Relaxed surfaces of ZnNi6Ga5 (P-3m1)

Miller indices refer to the conventional cell with roughly a = 4.1 Å, c = 10.0 Å. A slab's termination, or an adsorbate's site, needn't be the most stable one. Unless it was free, the lattice is the bulk crystal's, which may come from another functional.

A (11-20) slab (25 Ga, 30 Ni and 5 Zn atoms), relaxed in r2SCAN:
60
Lattice="7.0386 0 0 0 9.9579 0 0 0 22.1075" pbc="T T F"
Ga 2.358 3.313 6.843
Ga 0 4.979 6.837
Ga 4.681 6.645 6.843
Zn 0 0 6.88
Ga 4.73 1.634 6.873
Ga 2.308 8.324 6.873
Ni 2.402 0.844 7.091
Ni 0.01 2.532 7.117
Ni 4.694 4.149 7.094
Ni 2.344 5.808 7.094
Ni 7.028 7.426 7.117
Ni 4.637 9.114 7.091
Ni 5.879 0.859 9.029
Ga 1.193 1.621 9.004
Ga 5.874 3.33 9.022
Ga 3.519 4.979 9.013
Ga 1.164 6.628 9.022
Ga 5.846 8.337 9.004
Ni 1.16 9.099 9.029
Zn 3.519 0 9.056
Ni 3.542 2.507 9.07
Ni 1.185 4.138 9.072
Ni 5.854 5.82 9.072
Ni 3.496 7.451 9.07
Zn 0 0 11.054
Ni 2.332 0.881 11.054
Ga 4.709 1.597 11.054
Ni 0.018 2.502 11.054
Ga 2.36 3.329 11.054
Ni 4.706 4.126 11.054
Ga 0 4.979 11.054
Ni 2.333 5.832 11.054
Ga 4.679 6.629 11.054
Ni 7.021 7.456 11.054
Ga 2.33 8.361 11.054
Ni 4.707 9.077 11.054
Ni 3.542 2.507 13.038
Ni 1.185 4.138 13.036
Ni 5.854 5.82 13.036
Ni 3.496 7.451 13.038
Zn 3.519 0 13.051
Ni 5.879 0.859 13.078
Ga 1.193 1.621 13.104
Ga 5.874 3.33 13.085
Ga 3.519 4.979 13.095
Ga 1.164 6.628 13.085
Ga 5.846 8.337 13.104
Ni 1.16 9.099 13.078
Ni 2.402 0.844 15.016
Ni 0.01 2.532 14.991
Ni 4.694 4.149 15.013
Ni 2.344 5.808 15.013
Ni 7.028 7.426 14.991
Ni 4.637 9.114 15.016
Zn 0 0 15.227
Ga 4.73 1.634 15.235
Ga 2.308 8.324 15.235
Ga 2.358 3.313 15.265
Ga 0 4.979 15.27
Ga 4.681 6.645 15.265

A (11-20) slab with H added as an adsorbate (25 Ga, 1 H, 30 Ni and 5 Zn atoms), relaxed in r2SCAN with the first 36 atoms held:
61
Lattice="7.0386 0 0 0 9.9579 0 0 0 22.1075" pbc="T T F"
Zn 0 0 5.63
Ga 4.73 1.634 5.623
Ga 2.358 3.313 5.593
Ga 0 4.979 5.587
Ga 4.681 6.645 5.593
Ga 2.308 8.324 5.623
Ni 2.402 0.844 5.841
Ni 4.694 4.149 5.844
Ni 2.344 5.808 5.844
Ni 4.637 9.114 5.841
Ni 0.01 2.532 5.867
Ni 7.028 7.426 5.867
Zn 3.519 0 7.806
Ni 5.879 0.859 7.779
Ga 1.193 1.621 7.754
Ni 3.542 2.507 7.82
Ga 5.874 3.33 7.772
Ni 1.185 4.138 7.822
Ga 3.519 4.979 7.763
Ni 5.854 5.82 7.822
Ga 1.164 6.628 7.772
Ni 3.496 7.451 7.82
Ga 5.846 8.337 7.754
Ni 1.16 9.099 7.779
Zn 0 0 9.804
Ni 2.332 0.881 9.804
Ga 4.709 1.597 9.804
Ni 0.018 2.502 9.804
Ga 2.36 3.329 9.804
Ni 4.706 4.126 9.804
Ga 0 4.979 9.804
Ni 2.333 5.832 9.804
Ga 4.679 6.629 9.804
Ni 7.021 7.456 9.804
Ga 2.33 8.361 9.804
Ni 4.707 9.077 9.804
Ni 5.905 0.867 11.828
Ni 3.552 2.498 11.796
Ga 5.875 3.342 11.83
Ni 1.177 4.153 11.796
Ga 3.506 4.97 11.848
Ni 5.847 5.849 11.808
Ni 3.511 7.451 11.81
Ga 5.854 8.352 11.814
Ni 1.163 9.114 11.831
Zn 3.554 9.943 11.83
Ga 1.213 1.632 11.861
Ga 1.149 6.654 11.866
Ni 0.005 2.546 13.735
Ni 2.436 0.834 13.772
Ni 4.684 4.107 13.769
Ni 2.303 5.797 13.775
Ni 6.921 7.472 13.797
Ni 4.718 9.028 13.831
Zn 0.06 0.063 13.988
Ga 4.747 1.609 13.977
Ga 2.349 3.303 14.016
Ga 7.013 4.984 14.022
Ga 4.616 6.553 13.985
Ga 2.313 8.32 13.966
H 6.057 8.582 14.728

A (11-20) slab with Cl added as an adsorbate (1 Cl, 25 Ga, 30 Ni and 5 Zn atoms), relaxed in r2SCAN with the first 36 atoms held:
61
Lattice="7.0386 0 0 0 9.9579 0 0 0 22.1075" pbc="T T F"
Zn 0 0 5.63
Ga 4.73 1.634 5.623
Ga 2.358 3.313 5.593
Ga 0 4.979 5.587
Ga 4.681 6.645 5.593
Ga 2.308 8.324 5.623
Ni 2.402 0.844 5.841
Ni 4.694 4.149 5.844
Ni 2.344 5.808 5.844
Ni 4.637 9.114 5.841
Ni 0.01 2.532 5.867
Ni 7.028 7.426 5.867
Zn 3.519 0 7.806
Ni 5.879 0.859 7.779
Ga 1.193 1.621 7.754
Ni 3.542 2.507 7.82
Ga 5.874 3.33 7.772
Ni 1.185 4.138 7.822
Ga 3.519 4.979 7.763
Ni 5.854 5.82 7.822
Ga 1.164 6.628 7.772
Ni 3.496 7.451 7.82
Ga 5.846 8.337 7.754
Ni 1.16 9.099 7.779
Zn 0 0 9.804
Ni 2.332 0.881 9.804
Ga 4.709 1.597 9.804
Ni 0.018 2.502 9.804
Ga 2.36 3.329 9.804
Ni 4.706 4.126 9.804
Ga 0 4.979 9.804
Ni 2.333 5.832 9.804
Ga 4.679 6.629 9.804
Ni 7.021 7.456 9.804
Ga 2.33 8.361 9.804
Ni 4.707 9.077 9.804
Zn 3.476 0.008 11.825
Ni 3.508 2.49 11.8
Ni 1.169 4.094 11.808
Ga 3.525 4.985 11.826
Ni 5.859 5.793 11.791
Ga 1.165 6.604 11.812
Ni 3.488 7.45 11.782
Ga 5.823 8.304 11.843
Ni 5.885 0.823 11.856
Ga 1.174 1.592 11.863
Ga 5.877 3.291 11.862
Ni 1.121 9.091 11.856
Ni 0.002 7.385 13.718
Ni 0.052 2.571 13.818
Ni 4.719 4.185 13.762
Ni 2.354 5.841 13.76
Ni 4.601 9.085 13.752
Ni 2.408 0.921 13.852
Ga 4.719 1.642 13.923
Ga 2.431 3.425 13.912
Ga 2.305 8.309 13.936
Ga 0.014 4.993 14.029
Ga 4.69 6.647 14.027
Zn 6.93 9.821 13.993
Cl 0.9 1.264 15.652

A (11-20) slab with Cl added as an adsorbate (1 Cl, 25 Ga, 30 Ni and 5 Zn atoms), relaxed in r2SCAN with the first 36 atoms held:
61
Lattice="7.0386 0 0 0 9.9579 0 0 0 22.1075" pbc="T T F"
Zn 0 0 5.63
Ga 4.73 1.634 5.623
Ga 2.358 3.313 5.593
Ga 0 4.979 5.587
Ga 4.681 6.645 5.593
Ga 2.308 8.324 5.623
Ni 2.402 0.844 5.841
Ni 4.694 4.149 5.844
Ni 2.344 5.808 5.844
Ni 4.637 9.114 5.841
Ni 0.01 2.532 5.867
Ni 7.028 7.426 5.867
Zn 3.519 0 7.806
Ni 5.879 0.859 7.779
Ga 1.193 1.621 7.754
Ni 3.542 2.507 7.82
Ga 5.874 3.33 7.772
Ni 1.185 4.138 7.822
Ga 3.519 4.979 7.763
Ni 5.854 5.82 7.822
Ga 1.164 6.628 7.772
Ni 3.496 7.451 7.82
Ga 5.846 8.337 7.754
Ni 1.16 9.099 7.779
Zn 0 0 9.804
Ni 2.332 0.881 9.804
Ga 4.709 1.597 9.804
Ni 0.018 2.502 9.804
Ga 2.36 3.329 9.804
Ni 4.706 4.126 9.804
Ga 0 4.979 9.804
Ni 2.333 5.832 9.804
Ga 4.679 6.629 9.804
Ni 7.021 7.456 9.804
Ga 2.33 8.361 9.804
Ni 4.707 9.077 9.804
Ni 3.535 2.46 11.836
Ni 1.144 4.093 11.799
Ni 5.823 5.764 11.8
Ga 1.151 6.613 11.822
Ni 3.481 7.408 11.796
Ga 5.833 8.297 11.824
Ni 1.139 9.078 11.829
Zn 3.483 9.901 11.781
Ni 5.834 0.837 11.864
Ga 1.145 1.605 11.856
Ga 5.846 3.287 11.856
Ga 3.501 4.932 11.859
Ni 2.316 0.761 13.747
Ni 6.993 7.43 13.738
Ni 4.616 8.994 13.744
Ni 0.035 2.55 13.8
Ni 4.689 4.183 13.82
Ni 2.339 5.801 13.767
Ga 4.585 1.418 13.932
Ga 0.044 5.041 13.902
Ga 2.345 3.281 13.968
Ga 4.667 6.608 14.046
Ga 2.273 8.277 13.997
Zn 6.992 9.904 13.95
Cl 5.597 2.815 15.651

A (11-20) slab with Cl added as an adsorbate (1 Cl, 25 Ga, 30 Ni and 5 Zn atoms), relaxed in r2SCAN with the first 36 atoms held:
61
Lattice="7.0386 0 0 0 9.9579 0 0 0 22.1075" pbc="T T F"
Zn 0 0 5.63
Ga 4.73 1.634 5.623
Ga 2.358 3.313 5.593
Ga 0 4.979 5.587
Ga 4.681 6.645 5.593
Ga 2.308 8.324 5.623
Ni 2.402 0.844 5.841
Ni 4.694 4.149 5.844
Ni 2.344 5.808 5.844
Ni 4.637 9.114 5.841
Ni 0.01 2.532 5.867
Ni 7.028 7.426 5.867
Zn 3.519 0 7.806
Ni 5.879 0.859 7.779
Ga 1.193 1.621 7.754
Ni 3.542 2.507 7.82
Ga 5.874 3.33 7.772
Ni 1.185 4.138 7.822
Ga 3.519 4.979 7.763
Ni 5.854 5.82 7.822
Ga 1.164 6.628 7.772
Ni 3.496 7.451 7.82
Ga 5.846 8.337 7.754
Ni 1.16 9.099 7.779
Zn 0 0 9.804
Ni 2.332 0.881 9.804
Ga 4.709 1.597 9.804
Ni 0.018 2.502 9.804
Ga 2.36 3.329 9.804
Ni 4.706 4.126 9.804
Ga 0 4.979 9.804
Ni 2.333 5.832 9.804
Ga 4.679 6.629 9.804
Ni 7.021 7.456 9.804
Ga 2.33 8.361 9.804
Ni 4.707 9.077 9.804
Zn 3.519 0 11.774
Ni 3.53 2.512 11.761
Ga 5.86 3.329 11.82
Ni 1.177 4.144 11.779
Ga 3.519 4.979 11.834
Ni 5.862 5.814 11.779
Ga 1.179 6.628 11.82
Ni 3.509 7.446 11.761
Ni 5.901 0.842 11.908
Ga 1.19 1.625 11.872
Ga 5.848 8.333 11.872
Ni 1.138 9.116 11.908
Ni 2.449 0.83 13.746
Ni 7.009 2.589 13.728
Ni 0.03 7.369 13.728
Ni 4.59 9.128 13.746
Ni 4.69 4.168 13.76
Ni 2.349 5.79 13.76
Ga 4.702 1.673 13.968
Ga 2.358 3.313 13.99
Ga 4.68 6.645 13.99
Ga 2.337 8.285 13.968
Zn 0 0 14.065
Ga 0 4.979 14.054
Cl 0 0 16.266

A (01-14) slab (25 Ga, 30 Ni and 5 Zn atoms), relaxed in r2SCAN:
60
Lattice="4.0637 0 0 0 17.2432 0 0 0 22.2013" pbc="T T F"
Ga 2.032 0.006 6.893
Ga 2.032 2.86 6.898
Ga 2.032 5.731 6.876
Zn 2.032 8.615 6.948
Ga 2.032 11.513 6.93
Ga 2.032 14.391 6.864
Ni 0 1.426 7.131
Ni 0 4.278 7.147
Ni 0 10.17 7.137
Ni 0 13 7.123
Ni 0 15.807 7.144
Ni 0 7.058 7.173
Ga 0 8.65 8.966
Ni 2.032 12.98 9.048
Ga 0 0.007 9.069
Ga 0 2.847 9.076
Ni 2.032 4.277 9.13
Ga 0 5.699 9.096
Ni 2.032 7.158 9.102
Ni 2.032 10.067 9.082
Zn 0 11.543 9.079
Ga 0 14.363 9.096
Ni 2.032 15.834 9.092
Ni 2.032 1.418 9.161
Ni 0 7.224 11.046
Ga 2.032 11.539 11.037
Ni 0 1.441 11.134
Ga 2.032 2.86 11.142
Ga 2.032 5.748 11.101
Ga 2.032 8.637 11.06
Ni 0 10.055 11.067
Ni 0 12.927 11.13
Zn 2.032 14.37 11.101
Ni 0 15.813 11.071
Ni 0 4.273 11.156
Ga 2.032 17.201 11.164
Ni 2.032 10.079 13.041
Ni 2.032 1.43 13.12
Ni 2.032 4.339 13.099
Ga 0 5.798 13.106
Ni 2.032 7.22 13.072
Ga 0 8.65 13.125
Ga 0 11.49 13.133
Ni 2.032 12.906 13.109
Ga 0 14.377 13.105
Zn 0 17.197 13.123
Ga 0 2.847 13.235
Ni 2.032 15.76 13.154
Ni 0 4.439 15.028
Ni 0 1.327 15.065
Ni 0 7.219 15.054
Ni 0 10.071 15.07
Ni 0 12.933 15.058
Ni 0 15.74 15.078
Zn 2.032 2.882 15.253
Ga 2.032 5.765 15.326
Ga 2.032 8.637 15.304
Ga 2.032 11.491 15.309
Ga 2.032 14.349 15.337
Ga 2.032 17.227 15.271

A (01-14) slab with H added as an adsorbate (50 Ga, 1 H, 60 Ni and 10 Zn atoms), relaxed in r2SCAN with the first 72 atoms held:
121
Lattice="8.1275 0 0 0 17.2432 0 0 0 22.2013" pbc="T T F"
Ga 2.032 0.006 5.643
Ga 6.096 0.006 5.643
Ga 2.032 2.86 5.648
Ga 6.096 2.86 5.648
Ga 2.032 5.731 5.626
Ga 6.096 5.731 5.626
Ga 2.032 14.391 5.614
Ga 6.096 14.391 5.614
Zn 2.032 8.615 5.698
Zn 6.096 8.615 5.698
Ga 2.032 11.513 5.68
Ga 6.096 11.513 5.68
Ni 0 1.426 5.881
Ni 4.064 1.426 5.881
Ni 0 4.278 5.897
Ni 4.064 4.278 5.897
Ni 0 7.058 5.923
Ni 4.064 7.058 5.923
Ni 0 10.17 5.887
Ni 4.064 10.17 5.887
Ni 0 13 5.873
Ni 4.064 13 5.873
Ni 0 15.807 5.894
Ni 4.064 15.807 5.894
Ga 0 8.65 7.716
Ga 4.064 8.65 7.716
Ga 0 0.007 7.819
Ga 4.064 0.007 7.819
Ga 0 2.847 7.826
Ga 4.064 2.847 7.826
Ga 0 5.699 7.846
Ga 4.064 5.699 7.846
Ni 2.032 10.067 7.832
Ni 6.096 10.067 7.832
Zn 0 11.543 7.829
Zn 4.064 11.543 7.829
Ni 2.032 12.98 7.798
Ni 6.096 12.98 7.798
Ga 0 14.363 7.846
Ga 4.064 14.363 7.846
Ni 2.032 15.834 7.842
Ni 6.096 15.834 7.842
Ni 2.032 1.418 7.911
Ni 6.096 1.418 7.911
Ni 2.032 4.277 7.88
Ni 6.096 4.277 7.88
Ni 2.032 7.158 7.852
Ni 6.096 7.158 7.852
Ni 0 7.224 9.796
Ni 4.064 7.224 9.796
Ga 2.032 8.637 9.81
Ga 6.096 8.637 9.81
Ni 0 10.055 9.817
Ni 4.064 10.055 9.817
Ga 2.032 11.539 9.787
Ga 6.096 11.539 9.787
Ni 0 15.813 9.821
Ni 4.064 15.813 9.821
Ni 0 1.441 9.884
Ni 4.064 1.441 9.884
Ga 2.032 2.86 9.892
Ga 6.096 2.86 9.892
Ni 0 4.273 9.906
Ni 4.064 4.273 9.906
Ga 2.032 5.748 9.851
Ga 6.096 5.748 9.851
Ni 0 12.927 9.88
Ni 4.064 12.927 9.88
Zn 2.032 14.37 9.851
Zn 6.096 14.37 9.851
Ga 2.032 17.201 9.914
Ga 6.096 17.201 9.914
Ni 2.022 7.213 11.817
Ni 6.106 7.213 11.817
Ni 2.029 10.078 11.793
Ni 6.098 10.078 11.793
Ni 2.038 1.443 11.877
Ni 6.09 1.443 11.877
Ga 0 2.845 11.918
Ni 2.034 4.324 11.863
Ni 6.094 4.324 11.863
Ga 0 5.761 11.897
Ga 4.064 5.804 11.85
Ga 0 8.639 11.883
Ga 4.064 8.643 11.872
Ga 0 11.49 11.882
Ga 4.064 11.488 11.881
Ni 2.031 12.907 11.86
Ni 6.097 12.907 11.86
Ga 0 14.38 11.857
Ga 4.064 14.378 11.853
Ni 2.024 15.761 11.901
Ni 6.103 15.761 11.901
Zn 0 17.231 11.914
Zn 4.064 17.19 11.867
Ga 4.064 2.85 11.984
Ni 4.064 1.307 13.809
Ni 0 4.293 13.84
Ni 4.064 4.457 13.779
Ni 0 7.196 13.814
Ni 4.064 7.221 13.803
Ni 0 10.074 13.816
Ni 4.064 10.066 13.816
Ni 0 12.934 13.807
Ni 4.064 12.931 13.806
Ni 0 15.745 13.833
Ni 4.064 15.735 13.826
Ni 0 1.476 13.868
Zn 2.109 2.882 14.033
Zn 6.019 2.882 14.033
Ga 2.029 8.63 14.048
Ga 6.098 8.63 14.048
Ga 2.016 17.236 13.998
Ga 6.112 17.236 13.998
Ga 2.02 5.753 14.07
Ga 6.108 5.753 14.07
Ga 2.032 11.489 14.061
Ga 6.096 11.489 14.061
Ga 2.032 14.35 14.086
Ga 6.096 14.35 14.086
H 0 2.884 14.772

A (01-14) slab with H added as an adsorbate (50 Ga, 1 H, 60 Ni and 10 Zn atoms), relaxed in r2SCAN with the first 72 atoms held:
121
Lattice="8.1275 0 0 0 17.2432 0 0 0 22.2013" pbc="T T F"
Ga 2.032 0.006 5.643
Ga 6.096 0.006 5.643
Ga 2.032 2.86 5.648
Ga 6.096 2.86 5.648
Ga 2.032 5.731 5.626
Ga 6.096 5.731 5.626
Ga 2.032 14.391 5.614
Ga 6.096 14.391 5.614
Zn 2.032 8.615 5.698
Zn 6.096 8.615 5.698
Ga 2.032 11.513 5.68
Ga 6.096 11.513 5.68
Ni 0 1.426 5.881
Ni 4.064 1.426 5.881
Ni 0 4.278 5.897
Ni 4.064 4.278 5.897
Ni 0 7.058 5.923
Ni 4.064 7.058 5.923
Ni 0 10.17 5.887
Ni 4.064 10.17 5.887
Ni 0 13 5.873
Ni 4.064 13 5.873
Ni 0 15.807 5.894
Ni 4.064 15.807 5.894
Ga 0 8.65 7.716
Ga 4.064 8.65 7.716
Ga 0 0.007 7.819
Ga 4.064 0.007 7.819
Ga 0 2.847 7.826
Ga 4.064 2.847 7.826
Ga 0 5.699 7.846
Ga 4.064 5.699 7.846
Ni 2.032 10.067 7.832
Ni 6.096 10.067 7.832
Zn 0 11.543 7.829
Zn 4.064 11.543 7.829
Ni 2.032 12.98 7.798
Ni 6.096 12.98 7.798
Ga 0 14.363 7.846
Ga 4.064 14.363 7.846
Ni 2.032 15.834 7.842
Ni 6.096 15.834 7.842
Ni 2.032 1.418 7.911
Ni 6.096 1.418 7.911
Ni 2.032 4.277 7.88
Ni 6.096 4.277 7.88
Ni 2.032 7.158 7.852
Ni 6.096 7.158 7.852
Ni 0 7.224 9.796
Ni 4.064 7.224 9.796
Ga 2.032 8.637 9.81
Ga 6.096 8.637 9.81
Ni 0 10.055 9.817
Ni 4.064 10.055 9.817
Ga 2.032 11.539 9.787
Ga 6.096 11.539 9.787
Ni 0 15.813 9.821
Ni 4.064 15.813 9.821
Ni 0 1.441 9.884
Ni 4.064 1.441 9.884
Ga 2.032 2.86 9.892
Ga 6.096 2.86 9.892
Ni 0 4.273 9.906
Ni 4.064 4.273 9.906
Ga 2.032 5.748 9.851
Ga 6.096 5.748 9.851
Ni 0 12.927 9.88
Ni 4.064 12.927 9.88
Zn 2.032 14.37 9.851
Zn 6.096 14.37 9.851
Ga 2.032 17.201 9.914
Ga 6.096 17.201 9.914
Ni 2.028 4.347 11.847
Ga 0.001 5.811 11.85
Ni 2.034 7.222 11.823
Ni 6.093 7.224 11.821
Ni 2.03 10.08 11.79
Ni 6.093 10.079 11.79
Ga -0.001 14.359 11.84
Ni 2.049 1.43 11.867
Ni 6.137 1.429 11.9
Ni 6.106 4.345 11.852
Ga 4.066 5.798 11.857
Ga 4.062 8.65 11.875
Ga 8.127 8.652 11.873
Ga 4.062 11.489 11.882
Ga 8.125 11.488 11.88
Ni 2.033 12.905 11.861
Ni 6.089 12.906 11.86
Ga 4.06 14.377 11.858
Ni 2.024 15.764 11.924
Ni 6.1 15.752 11.91
Zn 0.01 17.193 11.87
Zn 4.079 17.196 11.862
Ga 0.014 2.847 12.01
Ga 4.079 2.858 11.973
Ni 4.072 1.354 13.794
Ni 4.061 4.437 13.784
Ni 8.125 4.477 13.774
Ni 4.061 7.222 13.805
Ni 8.125 7.233 13.808
Ni 4.058 10.07 13.82
Ni 8.122 10.072 13.821
Ni 4.052 12.925 13.81
Ni 8.115 12.918 13.812
Ni 4.037 15.743 13.839
Ni 8.102 15.68 13.804
Ni 8.116 1.274 13.865
Ga 2.054 0.007 13.995
Zn 2.028 2.904 13.981
Zn 6.102 2.898 14.005
Ga 6.059 17.212 13.996
Ga 2.034 5.779 14.086
Ga 6.088 5.776 14.083
Ga 2.028 8.64 14.059
Ga 6.091 8.64 14.058
Ga 2.024 11.486 14.067
Ga 6.086 11.487 14.066
Ga 2.021 14.329 14.098
Ga 6.07 14.332 14.097
H 0.66 0.9 15.169

A (01-14) slab with Cl added as an adsorbate (1 Cl, 50 Ga, 60 Ni and 10 Zn atoms), relaxed in r2SCAN with the first 72 atoms held:
121
Lattice="8.1275 0 0 0 17.2432 0 0 0 22.2013" pbc="T T F"
Ga 2.032 0.006 5.643
Ga 6.096 0.006 5.643
Ga 2.032 2.86 5.648
Ga 6.096 2.86 5.648
Ga 2.032 5.731 5.626
Ga 6.096 5.731 5.626
Ga 2.032 14.391 5.614
Ga 6.096 14.391 5.614
Zn 2.032 8.615 5.698
Zn 6.096 8.615 5.698
Ga 2.032 11.513 5.68
Ga 6.096 11.513 5.68
Ni 0 1.426 5.881
Ni 4.064 1.426 5.881
Ni 0 4.278 5.897
Ni 4.064 4.278 5.897
Ni 0 7.058 5.923
Ni 4.064 7.058 5.923
Ni 0 10.17 5.887
Ni 4.064 10.17 5.887
Ni 0 13 5.873
Ni 4.064 13 5.873
Ni 0 15.807 5.894
Ni 4.064 15.807 5.894
Ga 0 8.65 7.716
Ga 4.064 8.65 7.716
Ga 0 0.007 7.819
Ga 4.064 0.007 7.819
Ga 0 2.847 7.826
Ga 4.064 2.847 7.826
Ga 0 5.699 7.846
Ga 4.064 5.699 7.846
Ni 2.032 10.067 7.832
Ni 6.096 10.067 7.832
Zn 0 11.543 7.829
Zn 4.064 11.543 7.829
Ni 2.032 12.98 7.798
Ni 6.096 12.98 7.798
Ga 0 14.363 7.846
Ga 4.064 14.363 7.846
Ni 2.032 15.834 7.842
Ni 6.096 15.834 7.842
Ni 2.032 1.418 7.911
Ni 6.096 1.418 7.911
Ni 2.032 4.277 7.88
Ni 6.096 4.277 7.88
Ni 2.032 7.158 7.852
Ni 6.096 7.158 7.852
Ni 0 7.224 9.796
Ni 4.064 7.224 9.796
Ga 2.032 8.637 9.81
Ga 6.096 8.637 9.81
Ni 0 10.055 9.817
Ni 4.064 10.055 9.817
Ga 2.032 11.539 9.787
Ga 6.096 11.539 9.787
Ni 0 15.813 9.821
Ni 4.064 15.813 9.821
Ni 0 1.441 9.884
Ni 4.064 1.441 9.884
Ga 2.032 2.86 9.892
Ga 6.096 2.86 9.892
Ni 0 4.273 9.906
Ni 4.064 4.273 9.906
Ga 2.032 5.748 9.851
Ga 6.096 5.748 9.851
Ni 0 12.927 9.88
Ni 4.064 12.927 9.88
Zn 2.032 14.37 9.851
Zn 6.096 14.37 9.851
Ga 2.032 17.201 9.914
Ga 6.096 17.201 9.914
Ga 4.061 5.831 11.833
Ni 2.025 7.242 11.806
Ni 6.098 7.242 11.81
Ni 2.028 10.089 11.79
Ni 6.093 10.088 11.79
Ga 4.061 14.36 11.847
Ga 8.123 14.362 11.847
Ni 2.037 1.448 11.906
Ni 6.099 1.419 11.892
Ni 2.03 4.322 11.89
Ni 6.101 4.351 11.876
Ga 0.002 5.795 11.89
Ga 4.061 8.665 11.864
Ga 8.124 8.662 11.869
Ga 4.06 11.491 11.875
Ga 8.123 11.492 11.874
Ni 2.027 12.901 11.859
Ni 6.091 12.901 11.86
Ni 2.025 15.732 11.89
Ni 6.095 15.734 11.894
Zn 0.003 17.202 11.904
Zn 4.059 17.168 11.853
Ga 0.001 2.847 12.003
Ga 4.068 2.851 11.972
Ni 4.057 1.262 13.785
Ni 4.063 4.513 13.757
Ni 8.076 4.48 13.848
Ni -0.001 7.28 13.812
Ni 4.062 7.273 13.796
Ni 4.058 10.085 13.821
Ni 8.122 10.09 13.821
Ni 4.056 12.915 13.813
Ni 8.12 12.916 13.812
Ni 4.055 15.692 13.821
Ni 8.124 15.681 13.831
Ni 8.05 1.289 13.889
Zn 5.957 2.889 13.946
Zn 2.195 2.892 14.023
Ga 2.028 5.826 14.032
Ga 2.015 17.179 13.97
Ga 6.072 17.16 14.005
Ga 6.079 5.833 14.072
Ga 2.028 8.665 14.065
Ga 6.092 8.664 14.067
Ga 2.026 11.491 14.076
Ga 6.089 11.491 14.077
Ga 2.025 14.322 14.102
Ga 6.087 14.323 14.103
Cl 0.328 2.868 15.581

A (01-14) slab with Cl added as an adsorbate (1 Cl, 50 Ga, 60 Ni and 10 Zn atoms), relaxed in r2SCAN with the first 72 atoms held:
121
Lattice="8.1275 0 0 0 17.2432 0 0 0 22.2013" pbc="T T F"
Ga 2.032 0.006 5.643
Ga 6.096 0.006 5.643
Ga 2.032 2.86 5.648
Ga 6.096 2.86 5.648
Ga 2.032 5.731 5.626
Ga 6.096 5.731 5.626
Ga 2.032 14.391 5.614
Ga 6.096 14.391 5.614
Zn 2.032 8.615 5.698
Zn 6.096 8.615 5.698
Ga 2.032 11.513 5.68
Ga 6.096 11.513 5.68
Ni 0 1.426 5.881
Ni 4.064 1.426 5.881
Ni 0 4.278 5.897
Ni 4.064 4.278 5.897
Ni 0 7.058 5.923
Ni 4.064 7.058 5.923
Ni 0 10.17 5.887
Ni 4.064 10.17 5.887
Ni 0 13 5.873
Ni 4.064 13 5.873
Ni 0 15.807 5.894
Ni 4.064 15.807 5.894
Ga 0 8.65 7.716
Ga 4.064 8.65 7.716
Ga 0 0.007 7.819
Ga 4.064 0.007 7.819
Ga 0 2.847 7.826
Ga 4.064 2.847 7.826
Ga 0 5.699 7.846
Ga 4.064 5.699 7.846
Ni 2.032 10.067 7.832
Ni 6.096 10.067 7.832
Zn 0 11.543 7.829
Zn 4.064 11.543 7.829
Ni 2.032 12.98 7.798
Ni 6.096 12.98 7.798
Ga 0 14.363 7.846
Ga 4.064 14.363 7.846
Ni 2.032 15.834 7.842
Ni 6.096 15.834 7.842
Ni 2.032 1.418 7.911
Ni 6.096 1.418 7.911
Ni 2.032 4.277 7.88
Ni 6.096 4.277 7.88
Ni 2.032 7.158 7.852
Ni 6.096 7.158 7.852
Ni 0 7.224 9.796
Ni 4.064 7.224 9.796
Ga 2.032 8.637 9.81
Ga 6.096 8.637 9.81
Ni 0 10.055 9.817
Ni 4.064 10.055 9.817
Ga 2.032 11.539 9.787
Ga 6.096 11.539 9.787
Ni 0 15.813 9.821
Ni 4.064 15.813 9.821
Ni 0 1.441 9.884
Ni 4.064 1.441 9.884
Ga 2.032 2.86 9.892
Ga 6.096 2.86 9.892
Ni 0 4.273 9.906
Ni 4.064 4.273 9.906
Ga 2.032 5.748 9.851
Ga 6.096 5.748 9.851
Ni 0 12.927 9.88
Ni 4.064 12.927 9.88
Zn 2.032 14.37 9.851
Zn 6.096 14.37 9.851
Ga 2.032 17.201 9.914
Ga 6.096 17.201 9.914
Ga 4.064 5.823 11.837
Ni 2.03 7.241 11.809
Ni 6.097 7.241 11.809
Ni 2.032 10.088 11.789
Ni 6.096 10.088 11.789
Ga 0 14.364 11.846
Ga 4.064 14.363 11.848
Ni 2.028 1.434 11.898
Ni 6.1 1.434 11.898
Ni 2.025 4.333 11.883
Ni 6.102 4.333 11.883
Ga 0 5.799 11.881
Ga 0 8.662 11.868
Ga 4.064 8.663 11.866
Ga 0 11.492 11.876
Ga 4.064 11.492 11.878
Ni 2.032 12.901 11.859
Ni 6.096 12.901 11.859
Ni 2.032 15.737 11.892
Ni 6.096 15.737 11.892
Zn 0 17.197 11.894
Zn 4.064 17.176 11.857
Ga 0 2.847 12.012
Ga 4.064 2.849 11.965
Ni 4.064 1.284 13.792
Ni 0 4.509 13.845
Ni 4.064 4.486 13.761
Ni 0 7.277 13.81
Ni 4.064 7.264 13.795
Ni 0 10.086 13.82
Ni 4.064 10.083 13.821
Ni 0 12.92 13.81
Ni 4.064 12.921 13.812
Ni 0 15.688 13.829
Ni 4.064 15.702 13.822
Ni 0 1.256 13.884
Zn 2.154 2.886 13.984
Zn 5.974 2.886 13.984
Ga 2.044 17.171 13.993
Ga 6.084 17.171 13.993
Ga 2.047 5.828 14.052
Ga 6.081 5.828 14.052
Ga 2.032 8.663 14.064
Ga 6.095 8.663 14.064
Ga 2.032 11.492 14.071
Ga 6.095 11.492 14.071
Ga 2.033 14.325 14.1
Ga 6.095 14.325 14.1
Cl 0 2.88 15.574
